Relaxed point defects in SiAs4Te7 (P-3m1)

Each is one defect in a periodic cell, named by the atoms that it adds and removes. Nearby atoms may have rearranged, and its site needn't be the most stable one. Unless it was free, the lattice is the bulk crystal's, which may come from another functional.

One interstitial As atom (As29Si7Te49, charge +3), relaxed in r2SCAN+rVV10:
85
Lattice="8.1087 7.0223 0 10.1359 -3.5112 0 -4.0543 0 -23.082" pbc="T T T"
Te -1.964 1.175 -21.582
Te 6.14 1.205 -21.567
Te 8.19 4.639 -21.551
Te 4.076 -2.392 -21.529
Te 2.076 1.123 -21.508
Te 10.166 1.142 -21.536
Te 4.068 4.734 -21.541
As 6.392 -1.043 -19.93
As 4.319 2.556 -19.811
As 2.232 -1.207 -19.668
As 8.344 2.355 -19.663
As 6.455 5.808 -19.727
As 0.278 2.298 -19.635
As 12.228 2.357 -19.587
Te 0.053 -0.097 -18.057
Te 8.083 -0.072 -18.138
Te 3.952 0.061 -18.051
Te 14.218 3.321 -18.057
Te 2.072 3.466 -18.066
Te 6.139 3.529 -18.124
Te 10.162 3.467 -18.024
As 5.63 -1.486 -16.637
Te 7.974 -2.394 -14.878
Te 9.965 1.14 -14.909
Te 1.833 1.2 -14.903
Te 5.926 1.161 -14.885
Te 3.882 4.622 -14.903
Te 7.938 4.673 -14.906
Te 11.99 4.657 -14.82
As 5.918 5.844 -13.371
As 9.992 -1.147 -13.303
As 1.687 -1.032 -13.286
As 3.919 2.306 -13.348
As 8.015 2.314 -13.326
As 12.082 2.143 -13.228
As 5.866 -1.193 -13.125
Te 11.988 -0.055 -11.537
Te -0.178 -0.032 -11.542
Te 3.874 -0.04 -11.496
Te 7.945 -0.035 -11.466
Te 5.917 3.465 -11.456
Te 9.969 3.467 -11.466
Te 14.025 3.453 -11.489
As 5.946 1.203 -9.765
As 10.019 1.245 -9.713
As 7.99 4.624 -9.707
As 12.074 4.654 -9.665
As 7.937 -2.31 -9.557
As 3.969 4.655 -9.637
As 1.854 1.107 -9.472
Te 5.92 -1.235 -8.07
Te 3.891 2.272 -8.052
Te 7.949 2.292 -8.124
Te 12.006 2.296 -8.089
Te 5.903 5.773 -8.083
Te 9.968 5.763 -8.056
Te 9.952 -1.223 -8.015
Te 0.054 0.021 -5.224
Te 4.113 0.064 -5.197
Te 8.174 0.057 -5.195
Te 12.226 0.067 -5.211
Te 6.151 3.553 -5.16
Te 10.216 3.558 -5.201
Te 14.255 3.554 -5.169
As 8.341 -2.242 -3.679
As 2.268 1.312 -3.678
As 8.351 4.764 -3.667
As 6.32 1.247 -3.613
As 10.393 1.28 -3.618
As 14.452 1.282 -3.603
As 12.404 4.787 -3.626
Te 6.135 -1.176 -1.727
Te 10.164 -1.13 -1.732
Te 4.085 2.349 -1.727
Te 8.147 2.334 -1.699
Te 16.279 2.309 -1.694
Te 12.185 2.371 -1.718
Te 10.171 5.895 -1.717
Si 10.322 3.64 -0.152
Si 0.218 0.117 -0.137
Si 4.302 0.063 -0.138
Si 8.304 0.052 -0.109
Si 12.368 0.058 -0.122
Si 14.444 3.504 -0.081
Si 6.298 3.554 -0.082

One interstitial As atom (As29Si7Te49, charge -1), loosely relaxed in r2SCAN+rVV10:
85
Lattice="8.1087 7.0223 0 10.1359 -3.5112 0 -4.0543 0 -23.082" pbc="T T T"
Si -0.091 0.028 -23.003
Si 3.984 0.043 -23.006
Si 8.007 0.033 -22.985
Si 10.07 3.543 -23.01
Si 14.085 3.545 -23.019
Si 1.944 3.568 -22.99
Si 5.988 3.553 -22.975
Te 4.115 -2.317 -21.377
Te -1.971 1.192 -21.362
Te 2.077 1.167 -21.36
Te 6.132 1.185 -21.373
Te 10.194 1.187 -21.361
Te 4.105 4.696 -21.385
Te 8.169 4.695 -21.379
As 5.984 -1.175 -19.484
As 1.945 -1.127 -19.527
As -0.114 2.376 -19.514
As 3.957 2.375 -19.504
As 8.012 2.365 -19.487
As 12.061 2.36 -19.477
As 6.033 5.897 -19.489
Te 0.021 -0.033 -17.918
Te 4.06 -0.029 -17.921
Te 8.134 -0.002 -17.924
Te 2.067 3.504 -17.931
Te 6.119 3.501 -17.929
Te 10.174 3.484 -17.903
Te 14.253 3.506 -17.899
Te 4.127 -2.347 -15.243
Te 8.191 -2.325 -15.107
Te 10.222 1.127 -15.082
Te 2.036 1.161 -15.114
Te 6.107 1.183 -15.119
Te 8.159 4.626 -15.111
Te 4.12 4.693 -15.089
As 6.028 -1.164 -13.667
As 1.941 -1.128 -13.669
As 12.155 2.378 -13.627
As 10.063 -1.272 -13.453
As 4.158 2.258 -13.452
As 8.201 2.389 -13.45
As 5.938 5.803 -13.377
Te 4.131 -0.055 -11.781
Te 6.106 3.474 -11.778
Te 0.122 -0.097 -11.726
Te 10.158 3.408 -11.73
Te 14.261 3.532 -11.693
Te 8.141 -0.095 -11.588
Te 2.108 3.513 -11.64
As 10.034 1.126 -9.988
As 2.063 1.284 -10.039
As 3.992 4.771 -9.863
As 8.357 -2.48 -9.845
As 5.845 1.09 -9.827
As 8.077 4.405 -9.634
As 12.013 4.674 -9.588
Te 10.331 -1.282 -8.348
Te 3.988 2.453 -8.31
Te 8.093 2.072 -8.21
Te 12.282 2.36 -8.173
Te 6.215 5.689 -8.217
Te 10 5.665 -8.192
As 4.969 -0.6 -8.113
Te 7.181 -1.671 -7.496
Te 6.137 3.565 -5.052
Te 0.055 0.071 -5.04
Te 12.205 0.076 -4.996
Te 10.209 3.546 -5.005
Te 14.215 3.504 -4.963
Te 4.114 0.062 -4.944
Te 8.235 0.116 -4.933
As 8.019 4.733 -3.534
As 7.966 -2.3 -3.401
As 1.917 1.224 -3.421
As 5.966 1.243 -3.389
As 14.041 1.183 -3.384
As 12.037 4.702 -3.367
As 10.018 1.268 -3.316
Te 6.135 -1.132 -1.55
Te 10.18 -1.126 -1.532
Te 4.095 2.355 -1.519
Te 8.159 2.392 -1.517
Te 12.241 2.376 -1.508
Te 16.28 2.359 -1.54
Te 10.178 5.886 -1.539

One interstitial As atom (As29Si7Te49, charge -3), relaxed in r2SCAN+rVV10:
85
Lattice="8.1087 7.0223 0 10.1359 -3.5112 0 -4.0543 0 -23.082" pbc="T T T"
Te 4.119 -2.469 -21.784
Te -1.966 1.049 -21.785
Te 2.116 1.123 -21.688
Te 6.127 1.097 -21.683
Te 4.136 4.655 -21.66
Te 8.161 4.722 -21.695
Te 10.097 1.064 -21.644
As 4.281 2.258 -20.06
As 2.362 -1.149 -19.802
As 8.135 2.449 -19.82
As 11.983 2.096 -19.688
As 0.05 2.109 -19.551
As 6.126 -1.854 -19.377
Te 4.369 -0.048 -18.341
Te 10.13 3.474 -18.279
Te 1.876 3.433 -18.138
Te 6.185 3.661 -18.149
As 6.193 6.355 -18.095
As 8.136 -1.538 -17.973
Te 0.766 -0.056 -17.954
Te 13.582 3.233 -17.684
Te 7.549 1.052 -17.522
Te 4.001 -2.256 -14.789
Te 8.048 -2.308 -14.76
Te 2.051 1.235 -14.776
Te 10.121 1.232 -14.844
Te 4.052 4.714 -14.822
Te 8.074 4.761 -14.842
Te 5.993 1.196 -14.696
As 12.092 2.322 -13.281
As 1.961 -1.188 -13.236
As 10.05 -1.147 -13.194
As 8.041 2.354 -13.232
As 6.028 5.871 -13.197
As 6.006 -1.169 -13.107
As 3.917 2.361 -13.148
Te -0.037 0.041 -11.403
Te 4.003 0.024 -11.363
Te 8.086 0.034 -11.42
Te 12.114 0.055 -11.404
Te 6.084 3.536 -11.387
Te 10.116 3.546 -11.411
Te 14.168 3.517 -11.376
As 8.064 -2.349 -9.603
As 1.996 1.189 -9.555
As 6.034 1.191 -9.573
As 8.064 4.681 -9.633
As 10.093 1.204 -9.541
As 4.017 4.693 -9.548
As 12.116 4.715 -9.543
Te 1.983 -1.155 -7.982
Te 6.057 -1.156 -7.985
Te 10.084 -1.156 -7.992
Te 4.022 2.348 -7.957
Te 12.125 2.32 -7.954
Te 8.06 2.353 -7.985
Te 6.056 5.843 -7.987
Te 4.106 -0.009 -5.281
Te 8.171 0.007 -5.263
Te 12.203 -0.038 -5.262
Te 6.114 3.518 -5.264
Te 10.156 3.517 -5.264
Te 14.18 3.477 -5.26
Te 0.016 -0.013 -5.248
As 2.044 1.076 -3.657
As 6.113 1.083 -3.737
As 8.063 -2.448 -3.644
As 14.13 1.085 -3.617
As 10.145 1.161 -3.649
As 12.125 4.543 -3.646
As 8.014 4.637 -3.581
Te 10.168 -1.222 -1.861
Te 12.169 2.301 -1.851
Te 6.132 -1.215 -1.838
Te 4.092 2.304 -1.839
Te 8.152 2.306 -1.814
Te 16.221 2.284 -1.839
Te 10.172 5.797 -1.848
Si 4.019 -0.078 -0.251
Si 12.262 -0.248 -0.239
Si 8.096 -0.072 -0.21
Si 0.071 0.003 -0.246
Si 10.193 3.432 -0.145
Si 14.18 3.539 -0.09
Si 6.233 3.558 -0.097

One interstitial Te atom (As28Si7Te50, charge +4), relaxed in r2SCAN+rVV10:
85
Lattice="8.1087 7.0223 0 10.1359 -3.5112 0 -4.0543 0 -23.082" pbc="T T T"
Te 4.08 -2.327 -21.568
Te 2.028 1.19 -21.572
Te 10.144 1.228 -21.57
Te 4.042 4.682 -21.56
Te 8.089 4.726 -21.557
Te -2.041 1.122 -21.507
Te 6.08 1.132 -21.529
As 0.262 2.55 -19.96
As 8.303 2.537 -19.767
As 12.376 2.461 -19.756
As 2.289 -1.164 -19.717
As 6.245 -1.157 -19.692
As 4.279 2.265 -19.665
As 6.096 5.861 -19.609
Te 2.004 3.52 -18.192
Te 4.051 -0.067 -18.068
Te 7.963 0.11 -18.089
Te 6.059 3.461 -18.081
Te 10.161 3.522 -18.127
Te 14.174 3.488 -18.049
Te 0.014 -0.536 -17.914
Te -0.157 2.03 -16.592
Te 3.945 4.645 -14.862
Te 1.972 1.08 -14.754
Te 5.964 1.184 -14.836
Te 10.006 1.219 -14.82
Te 7.97 4.589 -14.793
Te 12.019 4.646 -14.837
Te 7.893 -2.407 -14.718
As 12.12 2.298 -13.305
As 1.935 -1.296 -13.219
As 5.847 -1.047 -13.214
As 8.04 2.334 -13.193
As 4.091 2.412 -13.235
As 6.063 5.73 -13.179
As 9.978 -1.24 -12.977
Te -0.134 -0.07 -11.42
Te 7.953 -0.057 -11.424
Te 12.02 -0.051 -11.386
Te 3.908 -0.045 -11.439
Te 10.001 3.448 -11.393
Te 5.955 3.451 -11.436
Te 14.067 3.469 -11.374
As 8.06 -2.37 -9.609
As 10.143 1.116 -9.607
As 12.139 4.679 -9.636
As 4.002 4.777 -9.634
As 1.956 1.178 -9.488
As 8.104 4.609 -9.509
As 5.972 1.128 -9.415
Te 5.951 -1.263 -7.98
Te 10.021 -1.26 -7.987
Te 12.049 2.282 -8.037
Te 5.959 5.813 -8.021
Te 10.006 5.77 -7.985
Te 3.919 2.276 -7.939
Te 7.969 2.251 -7.944
Te 0.011 0.045 -5.164
Te 4.04 0.015 -5.212
Te 8.128 0.058 -5.201
Te 12.192 0.051 -5.19
Te 6.111 3.576 -5.177
Te 14.216 3.552 -5.17
Te 10.159 3.54 -5.132
As 8.27 -2.246 -3.656
As 2.195 1.273 -3.68
As 12.326 4.774 -3.664
As 10.342 1.235 -3.59
As 6.298 1.31 -3.647
As 14.405 1.266 -3.579
As 8.302 4.784 -3.579
Te 10.126 -1.178 -1.713
Te 6.079 -1.125 -1.705
Te 12.151 2.311 -1.688
Te 4.033 2.373 -1.724
Te 8.09 2.36 -1.73
Te 16.204 2.362 -1.712
Te 10.155 5.834 -1.694
Si 12.299 0.039 -0.132
Si 4.212 0.089 -0.122
Si 8.288 0.063 -0.149
Si 6.222 3.586 -0.131
Si 10.32 3.582 -0.095
Si 14.34 3.65 -0.144
Si 0.216 0.009 -0.05

One interstitial Te atom (As28Si7Te50, charge -2), loosely relaxed in r2SCAN+rVV10:
85
Lattice="8.1087 7.0223 0 10.1359 -3.5112 0 -4.0543 0 -23.082" pbc="T T T"
Te 4.105 -2.311 -21.567
Te -1.995 1.243 -21.581
Te 6.094 1.205 -21.575
Te 10.187 1.169 -21.575
Te 4.094 4.724 -21.566
Te 8.172 4.706 -21.589
Te 2.05 1.201 -21.548
As 8.378 2.403 -19.813
As 6.319 5.979 -19.817
As 2.213 -1.051 -19.665
As 12.369 2.44 -19.717
As 4.251 2.456 -19.704
As 6.243 -1.084 -19.62
As 0.194 2.457 -19.634
Te 6.203 3.577 -18.263
Te 14.239 3.56 -18.152
Te 0.062 -0.032 -18.122
Te 4.087 -0.001 -18.059
Te 2.062 3.51 -18.06
Te 10.132 3.485 -18.138
Te 8.124 -0.017 -18.046
Te 4.736 3.181 -15.543
Te 11.245 4.606 -15.042
Te 8.58 -2.332 -14.947
Te 14.031 2.331 -14.904
As 5.758 -1.925 -14.826
Te 10.049 1.137 -14.694
Te 5.914 0.71 -14.628
Te 1.89 1.168 -14.644
Te 7.842 4.655 -14.598
As 3.966 2.07 -13.173
As 6.062 6.205 -13.227
As 1.684 -1.215 -13.129
As 10.135 -1.063 -13.106
As 11.79 2.402 -13.096
As 7.932 2.351 -12.846
Te 7.946 -0.057 -11.294
Te 12.129 0.104 -11.329
Te 5.955 3.543 -11.315
Te 9.904 3.497 -11.319
Te 3.909 -0.113 -11.214
Te -0.16 0.073 -11.192
Te 14 3.664 -11.231
As 9.877 1.003 -9.555
As 13.959 1.45 -9.603
As 2.109 1.065 -9.524
As 5.905 1.308 -9.539
As 7.998 -2.33 -9.398
As 7.904 4.739 -9.448
As 12.159 4.737 -9.341
Te 9.991 -1.169 -7.894
Te 3.946 2.343 -7.937
Te 7.938 2.331 -7.931
Te 12.047 2.305 -7.884
Te 5.955 5.86 -7.868
Te 5.937 -1.148 -7.808
Te 9.967 5.836 -7.845
Te 0.035 0.093 -5.16
Te 4.068 0.076 -5.174
Te 8.129 0.082 -5.185
Te 12.224 0.075 -5.177
Te 6.131 3.58 -5.156
Te 10.203 3.584 -5.184
Te 14.236 3.586 -5.173
As 8.232 -2.218 -3.632
As 2.171 1.288 -3.607
As 6.231 1.28 -3.619
As 10.345 1.282 -3.601
As 14.376 1.284 -3.575
As 8.305 4.785 -3.565
As 12.311 4.806 -3.567
Te 6.11 -1.136 -1.707
Te 10.16 -1.118 -1.711
Te 4.078 2.394 -1.711
Te 8.133 2.387 -1.726
Te 12.189 2.382 -1.725
Te 16.264 2.379 -1.716
Te 10.172 5.883 -1.718
Si 0.167 0.125 -0.082
Si 4.223 0.113 -0.098
Si 8.282 0.089 -0.072
Si 12.297 0.083 -0.12
Si 6.257 3.59 -0.126
Si 10.28 3.585 -0.105
Si 14.376 3.61 -0.103

One interstitial Te atom (As28Si7Te50, charge -4), relaxed in r2SCAN+rVV10:
85
Lattice="8.1087 7.0223 0 10.1359 -3.5112 0 -4.0543 0 -23.082" pbc="T T T"
Te 3.992 -2.28 -21.919
Te 1.991 1.159 -21.793
Te 10.144 1.195 -21.777
Te 4.119 4.541 -21.841
Te 6.084 1.09 -21.745
Te -2.074 1.179 -21.739
Te 8.034 4.687 -21.715
As 6.089 5.772 -20.158
As 4.148 2.274 -19.962
As 1.861 -1.087 -19.677
As -0.249 2.35 -19.531
As 8.146 2.39 -19.521
Te 12.575 2.604 -19.487
As 5.64 -2.114 -19.242
Te -0.21 -0.036 -18.26
Te 5.955 3.417 -18.322
Te 4.013 -0.221 -18.198
Te 8.082 0.048 -18.029
Te 2.081 2.798 -17.957
Te 9.591 3.91 -17.897
As 12.196 1.697 -17.059
Te 6.799 -2.918 -17.037
Te 4.196 4.81 -14.909
Te 4.107 -2.224 -14.848
Te 6.169 1.253 -14.805
Te 2.082 1.241 -14.7
Te 10.22 1.191 -14.732
Te 8.138 4.818 -14.728
Te 8.411 -2.192 -14.585
As 4.158 2.435 -13.28
As 2.155 -1.128 -13.218
As 12.198 2.419 -13.241
As 6.185 -1.113 -13.147
As 8.133 2.421 -13.148
As 6.178 5.915 -13.145
As 10.266 -1.095 -12.947
Te 4.122 0.082 -11.391
Te 8.163 0.082 -11.391
Te 10.213 3.543 -11.418
Te 6.173 3.573 -11.376
Te 14.262 3.608 -11.397
Te 0.115 0.058 -11.285
Te 12.338 0.136 -11.335
As 12.257 4.814 -9.664
As 2.06 1.208 -9.609
As 4.107 4.738 -9.564
As 8.183 -2.292 -9.537
As 6.155 1.272 -9.513
As 10.24 1.261 -9.542
As 8.179 4.755 -9.537
Te 6.109 -1.154 -7.991
Te 2.109 -1.112 -7.997
Te 10.204 -1.106 -7.971
Te 4.151 2.423 -7.97
Te 12.234 2.387 -7.988
Te 8.166 2.361 -7.939
Te 6.182 5.928 -7.947
Te 6.118 3.577 -5.354
Te 0.023 0.042 -5.322
Te 8.091 -0.017 -5.325
Te 12.183 0.02 -5.325
Te 4.037 0.052 -5.316
Te 14.184 3.535 -5.315
Te 10.153 3.557 -5.345
As 10.133 1.146 -3.762
As 8.107 4.606 -3.756
As 8.086 -2.332 -3.708
As 1.952 1.089 -3.669
As 6.019 1.102 -3.735
As 14.136 1.205 -3.746
As 12.129 4.686 -3.636
Te 12.163 2.307 -1.965
Te 6.035 -1.157 -1.933
Te 10.114 -1.173 -1.91
Te 4.037 2.331 -1.881
Te 16.195 2.344 -1.885
Te 8.104 2.364 -1.934
Te 10.145 5.842 -1.903
Si 10.097 -3.422 -0.29
Si 6.011 3.429 -0.281
Si 14.283 3.447 -0.287
Si 3.964 0.023 -0.226
Si 8.072 0.029 -0.239
Si 12.31 0.09 -0.23
Si 10.068 3.367 -0.242

One interstitial Te atom (As28Si7Te50, charge +1, atomic moments summing to 0.6 μB), relaxed in r2SCAN+rVV10:
85
Lattice="8.1087 7.0223 0 10.1359 -3.5112 0 -4.0543 0 -23.082" pbc="T T T"
Te 4.122 -2.339 -21.618
Te -1.972 1.175 -21.6
Te 2.08 1.166 -21.571
Te 6.183 1.169 -21.606
Te 10.209 1.161 -21.58
Te 4.096 4.648 -21.613
Te 8.151 4.693 -21.601
As -0.02 2.315 -19.991
As 4.095 2.293 -19.762
As 2.051 -1.232 -19.717
As 5.999 -1.222 -19.676
As 8.093 2.345 -19.726
As 12.121 2.352 -19.718
As 5.964 5.794 -19.721
Te 0.049 -0.157 -18.175
Te 8.066 0.031 -18.171
Te 2.207 3.519 -18.223
Te 6.144 3.484 -18.157
Te 4.089 -0.041 -18.115
Te 10.222 3.472 -18.126
Te 14.234 3.492 -18.12
Te 0.085 2.284 -16.432
Te 4.065 -2.303 -14.753
Te 2.207 1.124 -14.772
Te 6.134 1.24 -14.789
Te 10.142 1.377 -14.776
Te 4.084 4.719 -14.766
Te 8.088 4.747 -14.785
Te 7.994 -2.34 -14.662
As 1.954 -1.251 -13.198
As 5.971 -1.136 -13.166
As 4.071 2.394 -13.177
As 8.05 2.399 -13.232
As 12.155 2.359 -13.173
As 5.987 5.823 -13.132
As 10.005 -1.189 -12.912
Te -0.002 0.027 -11.36
Te 8.125 0.046 -11.382
Te 12.178 0.028 -11.397
Te 10.162 3.535 -11.354
Te 4.022 0.047 -11.305
Te 6.076 3.516 -11.321
Te 14.208 3.547 -11.331
As 1.998 1.165 -9.57
As 12.096 4.715 -9.581
As 8.07 -2.309 -9.527
As 5.955 1.17 -9.509
As 10.13 1.166 -9.501
As 8.083 4.63 -9.507
As 4.044 4.714 -9.536
Te 6.059 -1.17 -7.952
Te 2.027 -1.14 -7.981
Te 12.157 2.341 -7.959
Te 6.093 5.871 -7.979
Te 10.126 -1.142 -7.921
Te 4.05 2.316 -7.945
Te 8.135 2.33 -7.936
Te 0.045 0.023 -5.214
Te 4.106 0.006 -5.156
Te 8.134 0.027 -5.209
Te 12.24 0.009 -5.209
Te 14.216 3.538 -5.202
Te 6.122 3.562 -5.209
Te 10.163 3.567 -5.202
As 8.033 -2.393 -3.693
As 10.027 1.119 -3.651
As 8.037 4.624 -3.65
As 1.982 1.117 -3.643
As 14.098 1.106 -3.601
As 5.981 1.158 -3.576
As 12.065 4.631 -3.603
Te 4.103 2.348 -1.759
Te 8.178 2.345 -1.752
Te 6.137 -1.157 -1.738
Te 10.187 -1.156 -1.743
Te 12.224 2.338 -1.727
Te 16.258 2.332 -1.714
Te 10.191 5.871 -1.724
Si 8.107 -0.07 -0.183
Si 14.117 3.529 -0.167
Si 8.025 6.97 -0.173
Si 4.01 -0.056 -0.123
Si 12.097 -0.015 -0.138
Si 6.052 3.465 -0.146
Si 10.119 3.472 -0.101

Si in place of one As atom (As27Si8Te49, charge +1), relaxed in r2SCAN+rVV10:
84
Lattice="8.1087 7.0223 0 10.1359 -3.5112 0 -4.0543 0 -23.082" pbc="T T T"
Si 0.005 -0.003 -23.062
Si 4.049 0.003 -23.077
Si 2.019 3.512 -23.059
Si 6.069 3.475 -23.061
Si 10.146 3.503 -23.061
Te 6.075 1.137 -21.455
Te -2.022 1.16 -21.453
Te 2.044 1.16 -21.472
Te 4.058 4.684 -21.452
Te 4.06 -2.352 -21.445
Te 10.121 1.157 -21.443
Te 8.113 4.67 -21.446
As 2.079 -1.213 -19.588
Si 6.132 -1.21 -19.649
As 4.083 2.319 -19.562
As 8.122 2.341 -19.58
As 6.109 5.859 -19.566
As 0.012 2.302 -19.518
As 12.198 2.342 -19.541
Te 4.188 -0.116 -18.111
Te 8.015 -0.105 -18.079
Te 14.203 3.578 -18.067
Te 0.035 -0.052 -17.993
Te 2.029 3.445 -17.975
Te 6.076 3.49 -18.016
Te 10.13 3.48 -18
Te 10.117 1.196 -14.962
Te 4.053 4.719 -14.951
Te 4.054 -2.311 -14.941
Te 8.111 -2.311 -14.935
Te 2.048 1.189 -14.948
Te 6.078 1.202 -14.935
Te 8.107 4.707 -14.932
As 10.125 -1.173 -13.386
As 8.095 2.332 -13.352
As 12.155 2.361 -13.399
As 6.062 5.854 -13.365
As 2.003 -1.18 -13.342
As 6.079 -1.165 -13.347
As 4.041 2.327 -13.345
Te -0.006 0.001 -11.541
Te 4.054 0.008 -11.545
Te 8.106 0.002 -11.549
Te 12.155 0 -11.526
Te 6.077 3.509 -11.536
Te 10.131 3.523 -11.545
Te 14.18 3.513 -11.547
As 8.107 -2.351 -9.703
As 2.042 1.188 -9.74
As 6.101 1.179 -9.718
As 10.143 1.161 -9.706
As 4.06 4.673 -9.734
As 8.13 4.689 -9.734
As 12.167 4.674 -9.695
Te 6.072 -1.196 -8.126
Te 10.129 -1.188 -8.133
Te 4.041 2.327 -8.14
Te 8.097 2.324 -8.136
Te 12.149 2.31 -8.141
Te 6.076 5.834 -8.134
Te 10.122 5.828 -8.139
Te -0.003 0.029 -5.072
Te 8.123 0.045 -5.112
Te 12.137 0.035 -5.067
Te 4.054 0.053 -5.1
Te 14.177 3.523 -5.091
Te 6.046 3.586 -5.067
Te 10.149 3.578 -5.095
As 6.097 1.177 -3.566
As 8.075 -2.341 -3.483
As 1.997 1.136 -3.477
As 14.135 1.149 -3.489
As 10.116 1.162 -3.511
As 8.115 4.703 -3.528
As 12.194 4.675 -3.55
Te 10.142 -1.156 -1.653
Te 6.099 -1.172 -1.634
Te 4.046 2.352 -1.603
Te 8.081 2.357 -1.599
Te 12.15 2.357 -1.616
Te 16.223 2.373 -1.614
Te 10.116 5.866 -1.611
Si 12.183 0.007 0
Si 8.124 7.015 -0.012

Si in place of one As atom (As27Si8Te49, charge -1), relaxed in r2SCAN+rVV10:
84
Lattice="8.1087 7.0223 0 10.1359 -3.5112 0 -4.0543 0 -23.082" pbc="T T T"
Si 0.004 0 -23.076
Si 6.087 3.513 -23.077
Te 4.049 -2.346 -21.454
Te -2.032 1.167 -21.452
Te 2.023 1.161 -21.453
Te 6.077 1.163 -21.451
Te 4.05 4.677 -21.453
Te 10.134 1.163 -21.447
Te 8.105 4.675 -21.446
As 6.107 -1.161 -19.573
As 2.044 -1.149 -19.557
As 0.026 2.361 -19.585
As 4.078 2.357 -19.571
As 8.135 2.36 -19.569
As 12.182 2.362 -19.575
As 6.111 5.868 -19.573
Te -0.013 -0.034 -17.993
Te 4.039 -0.028 -17.998
Te 8.101 -0.042 -18.009
Te 2.018 3.484 -18.007
Te 6.071 3.477 -18.001
Te 10.129 3.484 -17.995
Te 14.181 3.48 -18.005
Te 4.112 -2.277 -14.903
Te 8.055 -2.273 -14.89
Te 6.085 1.133 -14.887
Te 2.027 1.206 -14.932
Te 10.143 1.21 -14.93
Te 4.062 4.705 -14.922
Te 8.101 4.721 -14.929
As 2.014 -1.157 -13.365
As 10.092 -1.159 -13.363
As 8.083 2.327 -13.352
As 12.186 2.382 -13.357
Si 6.068 -1.159 -13.34
As 4.048 2.312 -13.334
As 6.063 5.877 -13.337
Te -0.007 0.018 -11.548
Te 4.075 -0.007 -11.537
Te 8.084 0.005 -11.53
Te 12.165 0.013 -11.528
Te 6.077 3.518 -11.533
Te 10.135 3.534 -11.536
Te 14.179 3.555 -11.539
As 2.106 1.222 -9.771
As 10.115 1.165 -9.774
As 4.058 4.749 -9.771
As 8.126 -2.305 -9.706
As 6.089 1.198 -9.713
As 8.124 4.706 -9.697
As 12.15 4.677 -9.68
Te 10.119 -1.152 -8.15
Te 2.014 -1.181 -8.127
Te 6.079 -1.181 -8.125
Te 4.034 2.331 -8.137
Te 8.1 2.334 -8.14
Te 12.149 2.31 -8.134
Te 6.074 5.842 -8.132
Te 0.012 0.036 -5.097
Te 4.064 0.029 -5.089
Te 8.119 0.038 -5.088
Te 12.171 0.03 -5.094
Te 6.091 3.543 -5.095
Te 10.147 3.541 -5.089
Te 14.194 3.544 -5.096
As 8.091 -2.349 -3.521
As 2.014 1.161 -3.514
As 6.067 1.161 -3.517
As 10.123 1.163 -3.515
As 14.176 1.157 -3.523
As 8.101 4.678 -3.52
As 12.149 4.677 -3.511
Te 6.083 -1.169 -1.626
Te 10.138 -1.164 -1.63
Te 4.053 2.342 -1.629
Te 8.111 2.345 -1.626
Te 12.168 2.347 -1.627
Te 16.218 2.347 -1.628
Te 10.136 5.852 -1.627
Si 10.133 -3.508 0.001
Si 8.113 0.008 0
Si 12.166 0.005 0.001
Si 6.088 3.513 0.001
Si 14.195 3.514 0.001

Si in place of one Te atom (As28Si8Te48, charge -2), relaxed in r2SCAN+rVV10:
84
Lattice="8.1087 7.0223 0 10.1359 -3.5112 0 -4.0543 0 -23.082" pbc="T T T"
Si 6.069 3.503 -23.066
Si 6.071 -3.48 -23.029
Si 8.097 -0.021 -23.032
Te 4.037 -2.335 -21.49
Te 2.035 1.144 -21.471
Te 4.06 4.686 -21.462
Te 8.112 4.689 -21.475
Te -2.025 1.158 -21.437
Te 6.086 1.168 -21.433
Te 10.135 1.175 -21.44
As 8.033 2.3 -19.67
As 0.037 2.435 -19.705
As 6.138 -1.211 -19.641
As 4.025 2.316 -19.563
As 12.155 2.385 -19.587
As 6.121 5.835 -19.583
As 2.017 -1.165 -19.51
Te 8.105 -0.052 -18.064
Te -0.019 -0.055 -17.997
Te 4.014 0 -17.994
Te 6.081 3.43 -18.009
Te 2.005 3.528 -18.024
Te 10.158 3.478 -17.998
Te 14.212 3.473 -18.003
Te 4.077 -2.312 -14.953
Te 2.032 1.202 -14.957
Te 6.09 1.189 -14.965
Te 10.136 1.203 -14.956
Te 4.063 4.706 -14.964
Te 8.129 4.698 -14.951
Te 8.123 -2.309 -14.949
As 6.066 -1.177 -13.364
As 10.133 -1.181 -13.358
As 4.039 2.332 -13.393
As 8.095 2.342 -13.359
As 12.143 2.342 -13.386
As 6.072 5.867 -13.359
As 2.006 -1.188 -13.349
Te 0 0 -11.555
Te 4.052 0.006 -11.536
Te 8.12 0.011 -11.531
Te 12.168 0.007 -11.525
Te 6.09 3.521 -11.522
Te 10.129 3.517 -11.546
Te 14.195 3.512 -11.548
As 8.104 -2.335 -9.726
As 2.054 1.186 -9.697
As 6.114 1.187 -9.738
As 10.152 1.158 -9.698
As 4.07 4.694 -9.705
As 8.116 4.68 -9.682
As 12.165 4.707 -9.696
Te 2.048 -1.19 -8.099
Te 6.079 -1.197 -8.137
Te 10.111 -1.184 -8.114
Te 4.047 2.311 -8.126
Te 8.085 2.313 -8.119
Te 12.166 2.331 -8.121
Te 6.068 5.873 -8.117
Te 6.056 3.61 -5.165
Te 0.071 0.045 -5.146
Te 12.199 0.032 -5.111
Te 10.133 3.491 -5.134
Te 8.042 0.023 -4.982
Te 4.129 -0.013 -4.946
Te 14.186 3.613 -4.943
As 8.089 4.701 -3.8
As 1.971 1.116 -3.557
As 10.12 1.209 -3.618
As 14.255 1.166 -3.56
As 7.839 -2.231 -3.204
As 6.035 0.858 -3.194
As 12.348 4.783 -3.182
Si 6.066 -1.193 -1.648
Te 10.132 -1.153 -1.589
Te 4.06 2.33 -1.582
Te 8.117 2.343 -1.609
Te 12.173 2.342 -1.6
Te 16.212 2.345 -1.619
Te 10.149 5.875 -1.6
Si 7.911 -0.068 -0.26
Si 4.185 -0.131 -0.211
Si 14.212 3.656 -0.2
Si 6.071 3.466 -0.012
